Relaxed structures: R3m Ga3PO7(11-20) on Fm-3m RbBr(100)

3 cells of Ga3PO7(11-20) on 4 of RbBr(100), with [0001] along [001]; the film is strained by +1.8% and +0.4% in the plane and −1.0% along its normal. The learned potential PET-MAD placed the film on the substrate, for up to three pairs of terminations. DFT then relaxed up to 6 Å on each side of the interface, with the rest of the substrate held and the rest of the film rigid, and the same atoms of each slab alone.

The interface (24 Br, 45 Ga, 105 O, 15 P and 24 Rb atoms), relaxed in r2SCAN+rVV10:
213
Lattice="4.8483 4.8483 0 -9.6966 9.6966 0 0 0 51.84" pbc="T T F"
Rb -2.424 2.425 6.621
Rb 2.424 2.425 6.621
Br -0.001 4.847 6.621
Br 4.847 4.847 6.621
Rb -7.272 7.273 6.621
Rb -2.424 7.273 6.621
Br -4.849 9.696 6.621
Br -0.001 9.696 6.621
Br 2.419 2.424 10.043
Rb -4.837 4.857 10.036
Rb 0.011 4.857 10.036
Br -2.429 7.272 10.043
Br 2.419 7.273 10.043
Rb -9.685 9.705 10.036
Rb -4.837 9.705 10.036
Br -2.429 12.121 10.043
Br 0 0 13.475
Rb -2.424 2.424 13.475
Rb 2.424 2.424 13.475
Br -4.848 4.848 13.475
Br 0 4.848 13.475
Rb -7.272 7.272 13.475
Rb -2.424 7.272 13.475
Br -4.848 9.697 13.475
Rb 0 0 16.904
Br -2.424 2.424 16.904
Br 2.424 2.424 16.904
Rb -4.848 4.848 16.904
Rb 0 4.848 16.904
Br -7.272 7.272 16.904
Br -2.424 7.272 16.904
Rb -4.848 9.697 16.904
Br 0.28 5.243 20.248
Rb -7.51 11.777 20.233
Br -5.079 14.187 20.201
Rb -2.151 2.787 20.275
Br -4.912 9.604 20.344
Rb -2.48 12.022 20.332
Br -4.828 4.89 20.39
Rb -2.417 7.326 20.363
Rb 2.555 4.791 22.828
Br 0.077 2.472 22.873
Br -5.765 11.706 24.047
Br -4.535 7.275 24.248
Br 1.471 7.414 24.551
Rb -0.765 5.053 25.186
Rb -2.069 10.025 25.199
Rb -8.467 10.134 25.27
O -0.324 2.473 26.333
Ga -3.544 6.795 26.319
O -1.869 7.385 26.28
Ga -5.045 11.581 26.286
O -3.398 12.229 26.299
Ga 2.838 6.768 26.366
O 2.688 4.925 26.533
O -3.722 4.995 26.689
O -5.317 9.8 26.667
O -5.521 12.885 27.588
O -3.881 8.031 27.732
O -2.294 3.211 27.759
P 2.885 4.043 27.807
O 1.797 2.98 27.904
P -3.588 4.067 27.926
O 0.03 5.139 27.911
O 0.184 7.835 27.934
P -5.166 8.896 27.92
O -8.029 9.995 27.948
O -1.597 9.992 27.922
Ga -0.118 3.352 27.966
O -6.252 7.829 27.957
Ga -8.152 8.214 27.965
Ga -1.718 8.204 27.957
O 2.992 4.882 29.046
O -3.574 4.836 29.21
O -5.116 9.685 29.189
O -0.154 2.164 29.417
Ga -0.027 6.209 29.378
O -1.785 6.989 29.387
Ga -8.104 11.074 29.399
Ga -1.637 11.062 29.388
O -3.399 11.854 29.39
Ga -3.241 6.302 30.331
Ga 3.225 6.282 30.31
O -5.013 6.984 30.323
O 1.455 6.964 30.317
Ga -4.851 11.151 30.329
O -6.619 11.853 30.303
O -0.514 4.832 30.583
O -8.596 9.684 30.587
O -2.134 9.681 30.583
O -1.418 2.894 31.825
O 1.032 3.249 31.831
Ga 2.917 3.307 31.828
P -0.293 4.001 31.826
O -3.206 5.149 31.829
O 3.259 5.149 31.829
O -3.034 7.742 31.825
O -7.049 8.098 31.831
O -0.585 8.098 31.831
Ga -5.163 8.156 31.828
Ga 1.301 8.156 31.828
P -8.374 8.849 31.826
P -1.909 8.849 31.826
O -4.822 9.998 31.829
O -4.65 12.591 31.825
O -0.533 4.819 33.081
O -8.614 9.667 33.081
O -2.149 9.667 33.081
O -5.016 6.971 33.305
O 1.449 6.971 33.305
O -6.632 11.819 33.305
Ga -3.262 6.251 33.366
Ga 3.202 6.251 33.366
Ga -4.878 11.1 33.366
Ga -0.031 6.248 34.194
Ga -8.111 11.097 34.194
Ga -1.647 11.097 34.194
O -0.166 2.128 34.255
O -1.782 6.976 34.255
O -3.399 11.824 34.255
O -3.764 4.825 34.48
O 2.7 4.825 34.48
O -5.381 9.673 34.48
O 1.814 2.894 35.73
O -2.201 3.249 35.736
Ga -0.315 3.307 35.733
P -3.526 4.001 35.731
P 2.939 4.001 35.731
O 0.027 5.149 35.734
O -6.266 7.743 35.73
O 0.198 7.742 35.73
O -3.817 8.098 35.736
Ga -1.931 8.156 35.733
P -5.142 8.849 35.731
O -8.054 9.998 35.734
O -1.589 9.998 35.734
O -5.433 12.946 35.736
Ga -3.547 13.004 35.733
O -3.765 4.819 36.986
O 2.699 4.819 36.986
O -5.381 9.667 36.986
O -0.167 2.123 37.21
O -1.783 6.971 37.21
O -3.399 11.819 37.21
Ga -0.03 6.251 37.271
Ga -8.111 11.1 37.271
Ga -1.646 11.1 37.271
Ga -3.263 6.248 38.1
Ga 3.201 6.248 38.1
Ga -4.879 11.097 38.1
O -5.015 6.976 38.16
O 1.45 6.976 38.16
O -6.631 11.824 38.16
O -0.532 4.825 38.385
O -8.613 9.673 38.385
O -2.148 9.673 38.385
O -1.418 2.894 39.635
O 1.032 3.249 39.641
Ga 2.917 3.307 39.639
P -0.293 4.001 39.636
O -3.206 5.149 39.639
O 3.259 5.149 39.639
O -3.034 7.742 39.635
O -7.049 8.098 39.641
O -0.585 8.098 39.641
Ga -5.163 8.156 39.639
Ga 1.301 8.156 39.639
P -8.374 8.849 39.636
P -1.909 8.849 39.636
O -4.822 9.998 39.639
O -4.65 12.591 39.635
O -0.526 4.84 40.871
O -8.606 9.689 40.871
O -2.142 9.689 40.871
O -5.008 6.95 41.12
O 1.456 6.95 41.12
O -6.624 11.799 41.12
Ga -3.231 6.293 41.157
Ga 3.234 6.293 41.157
Ga -4.847 11.142 41.157
Ga -0.07 6.248 42.047
Ga -8.151 11.096 42.047
Ga -1.687 11.096 42.047
O -0.192 2.207 42.098
O -1.808 7.055 42.098
O -3.424 11.904 42.098
O -3.294 4.82 42.387
O 3.171 4.82 42.387
O -4.91 9.668 42.387
O 1.784 2.996 43.417
O -6.296 7.845 43.417
O 0.168 7.845 43.417
P -3.456 3.869 43.541
P 3.009 3.869 43.541
O 0.014 5.236 43.537
P -5.072 8.717 43.541
O -8.066 10.084 43.537
O -1.602 10.084 43.537
O -2.28 2.872 43.646
Ga -0.057 3.481 43.553
O -3.896 7.72 43.646
Ga -8.137 8.329 43.553
Ga -1.673 8.329 43.553
O -5.512 12.569 43.646
Ga -1.483 1.566 44.783
Ga -3.099 6.414 44.783
Ga -4.716 11.262 44.783
O -3.542 4.699 44.872
O 2.923 4.699 44.872
O -5.158 9.547 44.872
O -0.221 2.639 45.218
O -1.837 7.487 45.218
O -3.453 12.335 45.218

The strained slab of R3m Ga3PO7(11-20) alone (45 Ga, 105 O and 15 P atoms), relaxed in r2SCAN+rVV10:
165
Lattice="4.8483 4.8483 0 -9.6966 9.6966 0 0 0 32" pbc="T T F"
O -3.434 12.342 6.524
O -0.212 2.706 6.561
O -3.645 4.526 6.675
O -1.813 7.258 6.692
O 2.994 4.69 6.888
O -5.185 9.544 6.885
Ga -1.397 1.552 7.015
Ga -4.657 11.23 6.966
Ga -3.086 6.203 7.199
O -2.378 2.787 8.071
P -3.502 3.823 8.056
O -3.895 7.747 8.123
O -5.477 12.548 8.119
Ga 0 3.542 8.203
P 3.058 3.861 8.216
O 0.097 5.292 8.244
Ga -8.155 8.33 8.194
Ga -1.77 8.309 8.209
P -5.082 8.719 8.215
O -8.144 10.088 8.195
O -1.748 10.072 8.177
O 1.82 3.003 8.335
O -6.306 7.842 8.339
O 0.106 7.98 8.535
O -3.175 5.061 8.951
O 3.224 4.812 9.37
O -4.943 9.68 9.365
O -0.204 2.228 9.622
Ga -0.078 6.297 9.728
O -1.814 7.081 9.733
Ga -8.156 11.107 9.683
Ga -1.708 11.093 9.668
O -3.432 11.911 9.66
Ga -3.241 6.298 10.587
Ga 3.236 6.297 10.582
O -5.02 6.926 10.611
O 1.469 6.98 10.622
Ga -4.859 11.146 10.584
O -6.637 11.803 10.617
O -0.527 4.845 10.866
O -8.601 9.7 10.87
O -2.137 9.696 10.87
O -1.422 2.893 12.096
O 1.028 3.248 12.103
Ga 2.913 3.306 12.1
P -0.297 4 12.098
O -3.209 5.148 12.101
O 3.255 5.148 12.101
O -3.038 7.741 12.096
O -7.053 8.096 12.103
O -0.588 8.096 12.103
Ga -5.167 8.154 12.1
Ga 1.297 8.154 12.1
P -8.378 8.848 12.098
P -1.913 8.848 12.098
O -4.825 9.996 12.101
O -4.654 12.589 12.096
O -0.537 4.818 13.352
O -8.617 9.666 13.352
O -2.153 9.666 13.352
Ga -3.266 6.25 13.637
Ga 3.198 6.25 13.637
O -5.019 6.97 13.576
O 1.445 6.97 13.576
Ga -4.882 11.098 13.637
O -6.635 11.818 13.576
O -0.17 2.126 14.526
Ga -0.035 6.247 14.466
O -1.786 6.975 14.526
Ga -8.115 11.095 14.466
Ga -1.651 11.095 14.466
O -3.402 11.823 14.526
O -3.768 4.823 14.752
O 2.696 4.823 14.752
O -5.384 9.672 14.752
O 1.811 2.893 16.001
O -2.204 3.248 16.008
Ga -0.319 3.306 16.005
P -3.529 4 16.003
P 2.935 4 16.003
O 0.023 5.148 16.006
O -6.27 7.741 16.001
O 0.194 7.741 16.001
O -3.821 8.096 16.008
Ga -1.935 8.154 16.005
P -5.145 8.848 16.003
O -8.058 9.996 16.006
O -1.593 9.996 16.006
O -5.437 12.944 16.008
Ga -3.551 13.002 16.005
O -3.769 4.818 17.257
O 2.695 4.818 17.257
O -5.385 9.666 17.257
O -0.171 2.122 17.481
Ga -0.034 6.25 17.542
O -1.787 6.97 17.481
Ga -8.114 11.098 17.542
Ga -1.65 11.098 17.542
O -3.403 11.818 17.481
Ga -3.267 6.247 18.371
Ga 3.197 6.247 18.371
O -5.018 6.975 18.431
O 1.446 6.975 18.431
Ga -4.883 11.095 18.371
O -6.634 11.823 18.431
O -0.536 4.823 18.657
O -8.617 9.672 18.657
O -2.152 9.672 18.657
O -1.422 2.893 19.906
O 1.028 3.248 19.913
Ga 2.913 3.306 19.91
P -0.297 4 19.908
O -3.209 5.148 19.911
O 3.255 5.148 19.911
O -3.038 7.741 19.906
O -7.053 8.096 19.913
O -0.588 8.096 19.913
Ga -5.167 8.154 19.91
Ga 1.297 8.154 19.91
P -8.378 8.848 19.908
P -1.913 8.848 19.908
O -4.825 9.996 19.911
O -4.654 12.589 19.906
O -0.53 4.839 21.143
O -8.61 9.687 21.143
O -2.146 9.687 21.143
Ga -3.234 6.292 21.429
Ga 3.23 6.292 21.429
O -5.012 6.949 21.391
O 1.452 6.949 21.391
Ga -4.851 11.14 21.429
O -6.628 11.797 21.391
Ga -0.074 6.246 22.319
Ga -8.155 11.095 22.319
Ga -1.69 11.095 22.319
O -0.196 2.205 22.37
O -1.812 7.054 22.37
O -3.428 11.902 22.37
O -3.297 4.818 22.659
O 3.167 4.818 22.659
O -4.913 9.667 22.659
O 1.781 2.995 23.689
O -6.3 7.843 23.689
O 0.164 7.843 23.689
Ga -0.061 3.48 23.825
P -3.46 3.867 23.812
P 3.005 3.867 23.812
O 0.011 5.235 23.808
Ga -8.141 8.328 23.825
Ga -1.677 8.328 23.825
P -5.076 8.716 23.812
O -8.07 10.083 23.808
O -1.606 10.083 23.808
O -2.283 2.871 23.917
O -3.899 7.719 23.917
O -5.516 12.567 23.917
Ga -1.487 1.564 25.055
O -3.545 4.697 25.144
O 2.919 4.697 25.144
Ga -3.103 6.412 25.055
O -5.162 9.545 25.144
Ga -4.719 11.261 25.055
O -0.225 2.638 25.49
O -1.841 7.486 25.49
O -3.457 12.334 25.49

The interface (24 Br, 45 Ga, 105 O, 15 P and 24 Rb atoms), relaxed in r2SCAN+rVV10:
213
Lattice="4.8483 4.8483 0 -9.6966 9.6966 0 0 0 51.84" pbc="T T F"
Rb -2.424 2.425 6.679
Rb 2.424 2.425 6.679
Br -0.001 4.847 6.678
Br 4.847 4.847 6.678
Rb -7.272 7.273 6.679
Rb -2.424 7.273 6.679
Br -4.849 9.696 6.678
Br -0.001 9.696 6.678
Br 2.419 2.424 10.101
Rb -4.837 4.857 10.093
Rb 0.011 4.857 10.093
Br -2.429 7.272 10.101
Br 2.419 7.273 10.101
Rb -9.685 9.705 10.093
Rb -4.837 9.705 10.093
Br -2.429 12.121 10.101
Br 0 0 13.533
Rb -2.424 2.424 13.533
Rb 2.424 2.424 13.533
Br -4.848 4.848 13.533
Br 0 4.848 13.533
Rb -7.272 7.272 13.533
Rb -2.424 7.272 13.533
Br -4.848 9.697 13.533
Rb 0 0 16.961
Br -2.424 2.424 16.961
Br 2.424 2.424 16.961
Rb -4.848 4.848 16.961
Rb 0 4.848 16.961
Br -7.272 7.272 16.961
Br -2.424 7.272 16.961
Rb -4.848 9.697 16.961
Rb -2.442 2.519 20.16
Br 0.071 4.908 20.317
Br -0.078 9.717 20.347
Rb 2.3 2.348 20.408
Rb -2.446 7.237 20.51
Rb -7.214 7.297 20.457
Br -4.904 14.397 20.548
Br -4.832 9.767 20.713
Br -1.927 2.624 23.209
Rb 0.353 5.122 23.715
Br -2.225 6.894 24.187
Rb 4.215 4.75 24.335
Rb -4.196 9.992 24.399
Br -6.443 7.47 24.531
Br 1.818 2.355 24.689
Rb 1.121 8.435 25.63
O -0.86 4.018 26.334
O 2.224 6.005 26.379
O -8.848 8.952 26.402
O -2.668 9.057 26.439
Ga 0.634 3.074 26.59
Ga -2.382 7.317 26.576
Ga -7.307 8.08 26.619
O -5.458 11.017 26.578
O -3.967 6.349 26.852
O -1.011 6.699 27.733
P 2.25 5.583 27.815
O 0.892 1.87 27.933
O -2.19 11.668 27.935
O 1.164 4.412 27.971
Ga -1.059 4.834 27.988
O -6.702 9.32 27.968
O -0.469 9.372 28.003
Ga -9.177 9.753 28
P -5.632 10.514 27.967
Ga -2.574 9.853 28.072
P -4.155 5.525 28.151
O -2.898 4.668 28.3
O 3.553 4.93 28.256
O -4.367 9.923 28.594
O 1.805 6.625 28.865
O -6.229 11.493 29.003
O -4.466 6.419 29.324
O -0.823 3.633 29.421
Ga -0.681 7.802 29.367
O -2.418 8.497 29.404
O -4.039 13.404 29.415
Ga 0.95 2.983 29.507
Ga -7.133 7.882 29.516
Ga -2.379 2.962 30.236
Ga -3.918 7.904 30.328
Ga -5.565 12.691 30.273
O 2.385 3.729 30.401
O -5.694 8.544 30.436
O 0.726 8.495 30.413
O 0.46 1.529 30.548
O -1.125 6.359 30.515
O -2.758 11.244 30.553
P 0.67 0.748 31.827
O -2.071 4.489 31.825
O 4.394 4.49 31.825
O 0.379 4.845 31.832
Ga -4.2 4.903 31.829
Ga 2.264 4.903 31.829
P -0.946 5.596 31.827
O -3.859 6.745 31.83
O 2.606 6.745 31.83
O -3.687 9.338 31.825
O -7.702 9.693 31.832
O -1.237 9.693 31.832
Ga -5.816 9.751 31.829
P -2.562 10.445 31.827
O -5.475 11.593 31.83
O 0.43 1.566 33.081
O -1.186 6.414 33.081
O -2.802 11.263 33.081
O 2.412 3.718 33.306
O -5.668 8.566 33.306
O 0.796 8.566 33.306
Ga -2.299 2.998 33.367
Ga -3.915 7.847 33.367
Ga -5.531 12.695 33.367
Ga 0.932 2.995 34.195
Ga -7.148 7.844 34.195
Ga -0.684 7.844 34.195
O -0.819 3.723 34.256
O -2.435 8.571 34.256
O -4.051 13.419 34.256
O -4.417 6.42 34.481
O 2.047 6.42 34.481
O -6.033 11.268 34.481
O 0.99 1.896 35.735
O 1.161 4.489 35.73
O -2.853 4.845 35.737
O 3.611 4.845 35.737
Ga -0.968 4.903 35.734
P -4.178 5.596 35.732
P 2.286 5.596 35.732
O -0.626 6.745 35.735
O -6.919 9.338 35.73
O -0.455 9.338 35.73
O -4.47 9.693 35.737
Ga -9.048 9.751 35.734
Ga -2.584 9.751 35.734
P -5.794 10.445 35.732
O -2.242 11.593 35.735
O -4.418 6.414 36.986
O 2.046 6.414 36.986
O -6.034 11.263 36.986
O -0.82 3.718 37.211
O -2.436 8.566 37.211
O -4.052 13.415 37.211
Ga 0.933 2.998 37.272
Ga -7.147 7.847 37.272
Ga -0.683 7.847 37.272
Ga -2.3 2.995 38.1
Ga -3.916 7.844 38.1
Ga -5.532 12.692 38.1
O 2.413 3.723 38.161
O -5.667 8.571 38.161
O 0.797 8.571 38.161
O 0.431 1.572 38.386
O -1.185 6.42 38.386
O -2.801 11.268 38.386
P 0.67 0.748 39.637
O -2.071 4.489 39.636
O 4.394 4.49 39.636
O 0.379 4.845 39.642
Ga -4.2 4.903 39.639
Ga 2.264 4.903 39.639
P -0.946 5.596 39.637
O -3.859 6.745 39.64
O 2.606 6.745 39.64
O -3.687 9.338 39.636
O -7.702 9.693 39.642
O -1.237 9.693 39.642
Ga -5.816 9.751 39.639
P -2.562 10.445 39.637
O -5.475 11.593 39.64
O 0.385 1.604 40.846
O -1.232 6.453 40.846
O -2.848 11.301 40.846
O 2.426 3.697 41.094
O -5.654 8.545 41.094
O 0.81 8.545 41.094
Ga -2.258 3.011 41.205
Ga -3.874 7.859 41.205
Ga -5.49 12.708 41.205
Ga 0.895 3.008 41.925
Ga -7.186 7.856 41.925
Ga -0.722 7.856 41.925
O -0.804 3.836 42.173
O -2.42 8.684 42.173
O -4.036 13.532 42.173
O -4.036 6.497 42.445
O 2.429 6.497 42.445
O -5.652 11.346 42.445
O 1.115 1.776 43.341
O -0.501 6.624 43.341
O -2.117 11.472 43.341
O 1.703 4.494 43.572
O -6.378 9.342 43.572
O 0.087 9.342 43.572
Ga -0.943 4.821 43.842
P -4.066 5.883 43.849
P 2.399 5.883 43.849
Ga -9.024 9.669 43.842
Ga -2.559 9.669 43.842
P -5.682 10.731 43.849
O -2.679 5.472 44.389
O 3.785 5.472 44.389
O -4.295 10.32 44.389
Ga 1.448 2.983 44.682
Ga -6.632 7.831 44.682
Ga -0.168 7.831 44.682
O -4.838 6.79 44.847
O 1.627 6.79 44.847
O -6.454 11.639 44.847
O -0.157 3.776 45.155
O -8.237 8.625 45.155
O -1.773 8.625 45.155

The strained slab of R3m Ga3PO7(11-20) alone (45 Ga, 105 O and 15 P atoms), relaxed in r2SCAN+rVV10:
165
Lattice="4.8483 4.8483 0 -9.6966 9.6966 0 0 0 32" pbc="T T F"
O -0.329 3.751 6.543
O -2.655 8.944 6.586
O -9.082 9.131 6.787
O -6.734 11.997 6.796
Ga 1.233 3.027 7.026
O 2.451 6.159 7.013
Ga -7.626 8.268 7.193
O -4.035 6.262 7.266
O -4.476 11.071 7.37
Ga -2.61 7.455 7.566
O -6.436 9.59 7.733
P -5.959 11.073 7.777
Ga -1.088 4.556 7.999
Ga -2.955 10.062 7.957
O -1.122 6.475 8.159
O -2.113 11.784 8.233
O -2.907 4.338 8.347
O 0.975 1.871 8.441
O 1.316 4.389 8.438
P -4.14 5.25 8.432
P 2.239 5.663 8.37
O -0.496 9.14 8.442
Ga -9.408 9.913 8.405
O 3.505 5.221 9.144
O -3.06 8.572 9.186
O -6.069 11.499 9.25
O 1.54 6.613 9.418
Ga -0.238 7.486 9.541
O -0.862 3.643 9.698
O -4.224 6.089 9.725
O -4.011 13.434 9.695
Ga 0.883 3.037 9.916
Ga -7.173 7.838 9.932
Ga -2.337 3.025 10.627
Ga -3.974 7.752 10.562
O -5.69 8.604 10.636
Ga -5.571 12.71 10.604
O 2.364 3.614 10.835
O 0.776 8.486 10.798
O 0.438 1.545 10.911
O -1.14 6.447 10.891
O -2.812 11.205 10.855
P 0.671 0.745 12.152
O -2.07 4.487 12.15
O 4.394 4.487 12.15
O 0.38 4.842 12.157
Ga -4.199 4.9 12.154
Ga 2.265 4.9 12.154
P -0.945 5.593 12.152
O -3.858 6.742 12.155
O 2.607 6.742 12.155
O -3.686 9.335 12.15
O -7.701 9.69 12.157
Ga -5.815 9.748 12.154
O -1.237 9.69 12.157
P -2.561 10.442 12.152
O -5.474 11.59 12.155
O 0.431 1.563 13.407
O -1.185 6.412 13.407
O -2.801 11.26 13.407
O 2.413 3.715 13.631
O -5.668 8.563 13.631
O 0.797 8.564 13.631
Ga -2.298 2.995 13.692
Ga -3.914 7.844 13.692
Ga -5.53 12.692 13.692
Ga 0.933 2.992 14.521
Ga -7.147 7.841 14.521
Ga -0.683 7.841 14.521
O -0.818 3.72 14.581
O -2.434 8.568 14.581
O -4.051 13.417 14.581
O -4.417 6.417 14.806
O 2.048 6.417 14.806
O -6.033 11.265 14.806
O 0.991 1.893 16.06
O 1.162 4.487 16.056
O -2.853 4.842 16.062
O 3.612 4.842 16.062
Ga -0.967 4.9 16.06
P -4.177 5.593 16.057
P 2.287 5.593 16.057
O -0.626 6.742 16.06
O -6.918 9.335 16.056
O -0.454 9.335 16.056
Ga -9.047 9.748 16.06
O -4.469 9.69 16.062
Ga -2.583 9.748 16.06
P -5.794 10.442 16.057
O -2.242 11.59 16.06
O -4.417 6.412 17.312
O 2.047 6.412 17.312
O -6.033 11.26 17.312
O -0.819 3.715 17.536
O -2.435 8.563 17.536
O -4.051 13.412 17.536
Ga 0.934 2.995 17.597
Ga -7.147 7.844 17.597
Ga -0.682 7.844 17.597
Ga -2.299 2.992 18.426
Ga -3.915 7.841 18.426
Ga -5.531 12.689 18.426
O 2.414 3.72 18.486
O -5.667 8.568 18.486
O 0.798 8.568 18.486
O 0.432 1.569 18.711
O -1.184 6.417 18.711
O -2.8 11.265 18.711
P 0.671 0.745 19.962
O -2.07 4.487 19.961
O 4.394 4.487 19.961
O 0.38 4.842 19.967
Ga -4.199 4.9 19.965
Ga 2.265 4.9 19.965
P -0.945 5.593 19.962
O -3.858 6.742 19.965
O 2.607 6.742 19.965
O -3.686 9.335 19.961
O -7.701 9.69 19.967
Ga -5.815 9.748 19.965
O -1.237 9.69 19.967
P -2.561 10.442 19.962
O -5.474 11.59 19.965
O 0.385 1.601 21.171
O -1.231 6.45 21.171
O -2.847 11.298 21.171
O 2.427 3.694 21.42
O -5.653 8.542 21.42
O 0.811 8.542 21.42
Ga -2.257 3.008 21.53
Ga -3.873 7.856 21.53
Ga -5.489 12.705 21.53
Ga 0.895 3.005 22.251
Ga -7.185 7.854 22.251
Ga -0.721 7.854 22.251
O -0.803 3.833 22.499
O -2.419 8.681 22.499
O -4.035 13.529 22.499
O -4.035 6.494 22.771
O 2.43 6.494 22.771
O -5.651 11.343 22.771
O 1.116 1.773 23.666
O -0.5 6.621 23.666
O -2.116 11.469 23.666
O 1.703 4.491 23.897
O -6.377 9.339 23.897
O 0.087 9.339 23.897
Ga -0.943 4.818 24.167
P -4.065 5.88 24.174
P 2.4 5.88 24.174
Ga -9.023 9.666 24.167
Ga -2.559 9.666 24.167
P -5.681 10.728 24.174
O -2.678 5.469 24.714
O 3.786 5.469 24.714
O -4.295 10.318 24.714
Ga 1.449 2.98 25.007
Ga -6.631 7.828 25.007
Ga -0.167 7.828 25.007
O -4.837 6.787 25.172
O 1.628 6.787 25.172
O -6.453 11.636 25.172
O -0.156 3.773 25.48
O -8.236 8.622 25.48
O -1.772 8.622 25.48
